Relaxed structures: Fm-3m Rb2S(111) on Fd-3m Ge(100)

3 cells of Rb2S(111) on 5 of Ge(100), with [10-1] along [001]; the film is strained by +3.7% and −0.2% in the plane and −1.5% along its normal. The learned potential PET-MAD placed the film on the substrate, for up to three pairs of terminations. DFT then relaxed up to 6 Å on each side of the interface, with the rest of the substrate held and the rest of the film rigid, and the same atoms of each slab alone.

The interface (80 Ge, 10 H, 30 Rb and 15 S atoms), relaxed in r2SCAN+rVV10:
135
Lattice="4.0008 4.0008 0 -12.0024 8.0016 0 0 0 57.6" pbc="T T F"
H -2.807 2.016 7.041
H -1.188 2.007 7.046
H 1.194 2.016 7.041
H -6.807 6.016 7.041
H -5.189 6.008 7.046
H -2.807 6.016 7.041
H -1.188 6.008 7.046
H -9.19 10.009 7.046
H -6.807 10.017 7.041
H -5.189 10.009 7.046
Ge 0.005 2.009 7.985
Ge -7.996 6.01 7.985
Ge -3.996 6.01 7.985
Ge 0.005 6.01 7.985
Ge -7.996 10.011 7.985
Ge 0.003 0.008 9.363
Ge -3.997 4.009 9.363
Ge 0.003 4.009 9.363
Ge -7.998 8.01 9.363
Ge -3.997 8.01 9.363
Ge -5.998 4.005 10.772
Ge -1.997 4.005 10.772
Ge 2.004 4.005 10.772
Ge -9.999 8.006 10.772
Ge -5.998 8.006 10.772
Ge -1.999 2.005 12.193
Ge 2.001 2.005 12.193
Ge -6 6.005 12.193
Ge -1.999 6.005 12.193
Ge -6 10.006 12.193
Ge 0 2 13.61
Ge -8.002 6.001 13.61
Ge -4.001 6.001 13.61
Ge 0 6.001 13.61
Ge -8.002 10.002 13.61
Ge 0 0 15.024
Ge -4.001 4.001 15.024
Ge 0 4.001 15.024
Ge -8.002 8.002 15.024
Ge -4.001 8.002 15.024
Ge -6.001 4.001 16.439
Ge -2 4.001 16.439
Ge 2 4.001 16.439
Ge -10.002 8.002 16.439
Ge -6.001 8.002 16.439
Ge -2 2 17.853
Ge 2 2 17.853
Ge -6.001 6.001 17.853
Ge -2 6.001 17.853
Ge -6.001 10.002 17.853
Ge 0 2 19.267
Ge -8.002 6.001 19.267
Ge -4.001 6.001 19.267
Ge 0 6.001 19.267
Ge -8.002 10.002 19.267
Ge 0 0 20.682
Ge -4.001 4.001 20.682
Ge 0 4.001 20.682
Ge -8.002 8.002 20.682
Ge -4.001 8.002 20.682
Ge -6.001 4.001 22.096
Ge -2 4.001 22.096
Ge 2 4.001 22.096
Ge -10.002 8.002 22.096
Ge -6.001 8.002 22.096
Ge -2 2 23.511
Ge 2 2 23.511
Ge -6.001 6.001 23.511
Ge -2 6.001 23.511
Ge -6.001 10.002 23.511
Ge -0.005 2.003 24.936
Ge -4 5.939 24.853
Ge -7.996 5.981 24.937
Ge -8.007 10.12 24.901
Ge -0.004 5.968 25.015
Ge -8.006 8.105 26.216
Ge -3.965 7.875 26.291
Ge -0.058 0.067 26.443
Ge -4.041 4.046 26.374
Ge 0.011 3.909 26.461
Ge -6.046 7.873 27.652
Ge -2.056 4.079 27.834
Ge -2.042 7.971 27.812
Ge -9.973 8.193 27.773
Ge 2.002 3.916 28.024
Ge -9.025 6.017 28.183
Ge -2.952 2.052 29.145
Ge -6.786 6.026 29.151
Ge -1.54 6.027 29.312
Ge -8.86 9.839 29.312
Rb 0.105 3.11 30.53
Rb -4.421 4.84 30.927
Rb -6.029 9.674 31.173
S -2.639 2.108 31.553
S -9.488 9.175 31.617
S -3.923 7.681 32.429
Rb 3.568 4.06 32.708
Rb -1.656 5.579 32.888
Rb -6.952 6.657 32.919
Rb -2.633 2.381 35.101
Rb -9.297 9.018 35.096
Rb -3.985 7.71 35.491
S 3.597 4.135 36.234
S -1.738 5.468 36.234
S -7.072 6.802 36.234
Rb 0.498 3.234 37.311
Rb -4.837 4.567 37.311
Rb -6.17 9.902 37.311
Rb 3.588 4.148 39.55
Rb -1.747 5.481 39.55
Rb -7.081 6.815 39.55
S 0.485 3.245 40.624
S -4.849 4.579 40.624
S -6.183 9.913 40.624
Rb -2.614 2.345 41.7
Rb -3.948 7.679 41.7
Rb -9.282 9.013 41.7
Rb 0.476 3.259 43.939
Rb -4.858 4.592 43.939
Rb -6.192 9.927 43.939
S -2.627 2.356 45.013
S -3.96 7.691 45.013
S -9.295 9.024 45.013
Rb 3.609 4.123 46.089
Rb -1.725 5.457 46.089
Rb -7.059 6.79 46.089
Rb -2.659 2.392 48.324
Rb -3.993 7.726 48.324
Rb -9.327 9.06 48.324
S 3.576 4.162 49.442
S -1.759 5.496 49.442
S -7.093 6.83 49.442
Rb 0.463 3.267 50.559
Rb -4.872 4.601 50.559
Rb -6.206 9.935 50.559

The strained slab of Fm-3m Rb2S(111) alone (30 Rb and 15 S atoms), relaxed in r2SCAN+rVV10:
45
Lattice="4.0008 4.0008 0 -12.0024 8.0016 0 0 0 33.6" pbc="T T F"
Rb 0.483 3.241 6.883
Rb -4.851 4.574 6.883
Rb -6.185 9.909 6.883
S -2.629 2.348 7.996
S -3.962 7.683 7.996
S -9.297 9.016 7.996
Rb 3.613 4.113 9.096
Rb -1.721 5.446 9.096
Rb -7.055 6.78 9.096
Rb -2.644 2.375 11.346
Rb -3.978 7.709 11.346
Rb -9.312 9.043 11.346
S 3.59 4.142 12.393
S -1.744 5.476 12.393
S -7.078 6.809 12.393
Rb 0.491 3.241 13.469
Rb -4.843 4.575 13.469
Rb -6.177 9.909 13.469
Rb 3.581 4.155 15.709
Rb -1.753 5.489 15.709
Rb -7.087 6.823 15.709
S 0.479 3.253 16.782
S -4.856 4.587 16.782
S -6.189 9.921 16.782
Rb -2.62 2.352 17.858
Rb -3.954 7.687 17.858
Rb -9.288 9.02 17.858
Rb 0.47 3.266 20.098
Rb -4.865 4.6 20.098
Rb -6.198 9.934 20.098
S -2.633 2.364 21.172
S -3.967 7.698 21.172
S -9.301 9.032 21.172
Rb 3.603 4.131 22.248
Rb -1.731 5.464 22.248
Rb -7.066 6.798 22.248
Rb -2.666 2.4 24.482
Rb -3.999 7.734 24.482
Rb -9.334 9.068 24.482
S 3.569 4.17 25.601
S -1.765 5.504 25.601
S -7.099 6.837 25.601
Rb 0.456 3.275 26.717
Rb -4.878 4.608 26.717
Rb -6.212 9.943 26.717
